Relaxed structures: Ir(001) on TiN(001) (rock salt structure)

The metal film is strained to fit the substrate, and the learned potential PET-MAD placed it. DFT then relaxed the substrate's upper half and the film's two nearest planes, with the rest of the film rigid.

The strained film alone (44 Ir atoms), relaxed in r2SCAN+rVV10:
44
Lattice="-8.9629 0 0 -2.9876 -8.9629 0 0 0 25.615" pbc="T T F"
Ir -4.299 -5.802 14.003
Ir -1.968 -4.867 14.086
Ir -8.489 -4.2 14.099
Ir -6.666 -6.095 14.271
Ir -5.38 -8.632 14.411
Ir -2.701 -7.798 14.384
Ir -9.108 -6.888 14.369
Ir -4.108 -3.131 14.379
Ir -1.507 -2.292 14.381
Ir -7.876 -1.432 14.415
Ir -5.129 -0.561 14.402
Ir -9.882 -8.693 16.176
Ir -7.179 -7.848 16.189
Ir -5.31 -4.62 16.229
Ir -6.048 -2.189 16.162
Ir -3.381 -1.332 16.2
Ir -0.644 -0.537 16.209
Ir -4.422 -7.047 16.274
Ir -10.72 -6.236 16.308
Ir -7.99 -5.408 16.316
Ir -2.54 -3.774 16.338
Ir -8.761 -2.962 16.307
Ir -5.403 -8.676 18.162
Ir -2.687 -7.861 18.162
Ir -8.934 -7.046 18.162
Ir -6.218 -6.232 18.162
Ir -3.502 -5.417 18.162
Ir -9.749 -4.602 18.162
Ir -7.033 -3.787 18.162
Ir -4.317 -2.972 18.162
Ir -1.601 -2.158 18.162
Ir -7.847 -1.343 18.162
Ir -5.131 -0.528 18.162
Ir -9.884 -8.676 20.079
Ir -7.168 -7.861 20.079
Ir -4.452 -7.046 20.079
Ir -10.699 -6.232 20.079
Ir -7.983 -5.417 20.079
Ir -5.267 -4.602 20.079
Ir -2.551 -3.787 20.079
Ir -8.798 -2.973 20.079
Ir -6.082 -2.158 20.079
Ir -3.366 -1.343 20.079
Ir -0.65 -0.528 20.079

The substrate's slab alone (36 N and 36 Ti atoms), relaxed in r2SCAN+rVV10:
72
Lattice="-8.9629 0 0 -2.9876 -8.9629 0 0 0 25.615" pbc="T T F"
N -8.963 -5.976 5.5
N -5.976 -5.976 5.5
N -2.988 -5.976 5.5
N -8.963 -2.988 5.5
N -5.976 -2.988 5.5
N -2.988 -2.988 5.5
N -5.976 0 5.5
N -2.988 0 5.5
N 0 0 5.5
Ti -10.457 -7.47 5.66
Ti -7.469 -7.47 5.66
Ti -4.482 -7.47 5.66
Ti -7.469 -4.482 5.66
Ti -4.482 -4.482 5.66
Ti -1.494 -4.482 5.66
Ti -7.469 -1.494 5.66
Ti -4.482 -1.494 5.66
Ti -1.494 -1.494 5.66
N -10.457 -7.469 7.657
N -7.469 -7.469 7.657
N -4.481 -7.469 7.657
Ti -8.963 -5.975 7.657
Ti -5.975 -5.975 7.657
Ti -2.988 -5.975 7.657
N -7.469 -4.481 7.657
N -4.481 -4.481 7.657
N -1.494 -4.481 7.657
Ti -8.963 -2.988 7.657
Ti -5.975 -2.988 7.657
Ti -2.988 -2.988 7.657
N -7.469 -1.494 7.657
N -4.481 -1.494 7.657
N -1.494 -1.494 7.657
Ti -5.975 0 7.657
Ti -2.988 0 7.657
Ti 0 0 7.657
Ti -10.456 -7.469 9.754
Ti -7.469 -7.469 9.754
Ti -4.481 -7.469 9.754
N -8.963 -5.975 9.788
N -5.975 -5.975 9.788
N -2.987 -5.975 9.788
Ti -7.469 -4.481 9.754
Ti -4.481 -4.481 9.754
Ti -1.493 -4.481 9.754
N -8.963 -2.988 9.788
N -5.975 -2.988 9.788
N -2.987 -2.988 9.788
Ti -7.469 -1.494 9.754
Ti -4.481 -1.494 9.754
Ti -1.493 -1.494 9.754
N -5.975 0 9.788
N -2.987 0 9.788
N 0 0 9.788
Ti -8.962 -5.975 11.773
Ti -5.975 -5.975 11.773
Ti -2.987 -5.975 11.773
Ti -8.962 -2.987 11.773
Ti -5.975 -2.987 11.773
Ti -2.987 -2.987 11.773
Ti -5.975 0 11.773
Ti -2.987 0 11.773
Ti 0.001 0 11.773
N -10.456 -7.469 11.929
N -7.469 -7.469 11.929
N -4.481 -7.469 11.929
N -7.469 -4.481 11.929
N -4.481 -4.481 11.929
N -1.493 -4.481 11.929
N -7.469 -1.494 11.929
N -4.481 -1.494 11.929
N -1.493 -1.494 11.929

The strained film alone (44 Ir atoms), relaxed in r2SCAN+rVV10:
44
Lattice="-8.9629 0 0 -2.9876 -8.9629 0 0 0 25.615" pbc="T T F"
Ir -3.112 -8.173 14.262
Ir -9.359 -7.358 14.262
Ir -6.643 -6.544 14.262
Ir -3.927 -5.729 14.262
Ir -10.174 -4.914 14.262
Ir -7.458 -4.099 14.262
Ir -4.742 -3.284 14.262
Ir -2.026 -2.47 14.262
Ir -8.272 -1.655 14.262
Ir -5.556 -0.84 14.262
Ir -2.84 -0.025 14.262
Ir -7.592 -8.174 16.09
Ir -4.876 -7.359 16.09
Ir -11.123 -6.544 16.09
Ir -8.407 -5.729 16.09
Ir -5.691 -4.914 16.09
Ir -2.975 -4.099 16.09
Ir -9.222 -3.285 16.09
Ir -6.506 -2.47 16.09
Ir -3.79 -1.655 16.09
Ir -1.074 -0.84 16.09
Ir -7.321 -0.025 16.09
Ir -3.111 -8.173 18.029
Ir -9.358 -7.358 18.029
Ir -6.642 -6.543 18.029
Ir -3.926 -5.728 18.029
Ir -10.172 -4.913 18.029
Ir -7.456 -4.099 18.029
Ir -4.74 -3.284 18.029
Ir -2.024 -2.469 18.029
Ir -8.271 -1.654 18.029
Ir -5.555 -0.839 18.029
Ir -2.839 -0.025 18.029
Ir -7.592 -8.173 19.947
Ir -4.876 -7.358 19.947
Ir -11.123 -6.543 19.947
Ir -8.407 -5.728 19.947
Ir -5.691 -4.913 19.947
Ir -2.975 -4.099 19.947
Ir -9.222 -3.284 19.947
Ir -6.506 -2.469 19.947
Ir -3.79 -1.654 19.947
Ir -1.074 -0.839 19.947
Ir -7.321 -0.025 19.947
